TiAlCl6 (R-3)

This crystal was derived from TiGaF6 (R-3; itself a constructed crystal) by replacing F by Br, then replacing Ga by Al, then replacing Br by Cl.

r2SCAN: meta-GGA DFT (our DFT code), gave the structure
PBEsol: plane-wave DFT (our DFT code), relaxed for itself
MACE-MPA-0: machine-learned potential, relaxed for itself

Computing times, on virtual CPUs of a shared AMD EPYC server
Method | k-points | One run
r2SCAN (our DFT code) | 7×7×7 | 1.8 min on 2 CPUs
r2SCAN (VASP) | 7×7×7 | not given
PBEsol (our DFT code) | 7×7×7 | 60 s on 1 CPU
r2SCAN-L (VASP) | 7×7×7 | not given
r2SCAN (our DFT code, second run) | 7×7×7 | 71 s on 1 CPU
MACE-MPA-0 | n/a | under 1 s on 1 CPU
PBEsol+DMFT (w2dynamics) | 8×8×8 | not given
One run is the wall time to compute the 8-atom cell from scratch, at fixed geometry with those k-points, plus any analysis of its bands, orbitals and charges, which differs between methods. DMFT's k-points and times are for primitive cells, which can have fewer atoms, and one run covers its bands and all the iterations of its loop.

r2SCAN often misses the gap of magnetic compounds like this one. The density of states is a broadened average over interpolated bands, and can be 20% or more from the value at the Fermi level itself. Bulk TiAlCl6 was computed with parallel spins. At its relaxed geometry under PBEsol, the lower of two antiparallel starts ends within 15 meV per magnetic atom, so the true order is left open.

Trigonal, R-3 (No. 148, hexagonal axes), with a = 6.031 Å, c = 16.316 Å
Cl 18f (0.0140, 0.3255, 0.0816)
Ti 3b (0, 0, 1/2)
Al 3a (0, 0, 0)

Formation energy (eV/atom): r2SCAN gives −1.729, PBEsol gives −1.530, MACE-MPA-0 gives −1.561
Spin moment per atom (μB): r2SCAN gives 0.12, PBEsol gives 0.12
Volume per atom (Å³): r2SCAN gives 21.42, PBEsol gives 20.83, MACE-MPA-0 gives 22.61
Bulk modulus (GPa): MACE-MPA-0 gives 29
Density of states within 0.4 eV of E_F (states/eV per atom): r2SCAN gives 0.34, PBEsol gives 0.44

It has no band gap in r2SCAN, and the states at the Fermi level are mainly Ti d. The hybrid HSE06 in our DFT code has no result, as its electronic state failed the program's own checks. The hybrid HSE06 in the program VASP has no result, as it failed a test of convergence. Dynamical mean-field theory (PBEsol+DMFT in w2dynamics; U = 4.6 eV and J = 0.57 eV on Ti d; a static U of 4 eV on Cl p) describes the paramagnet at 600 K. Such results depend on U and J, and a gap is typically 0.6 eV off. The paramagnet is an insulator, whose states are 86% Ti d just below the gap and 90% just above. It has a gap of about 0.8 eV and unscreened d moments of up to 1.0 μB.

At 0 K, MACE-MPA-0 finds no imaginary vibration in a supercell of 64 atoms.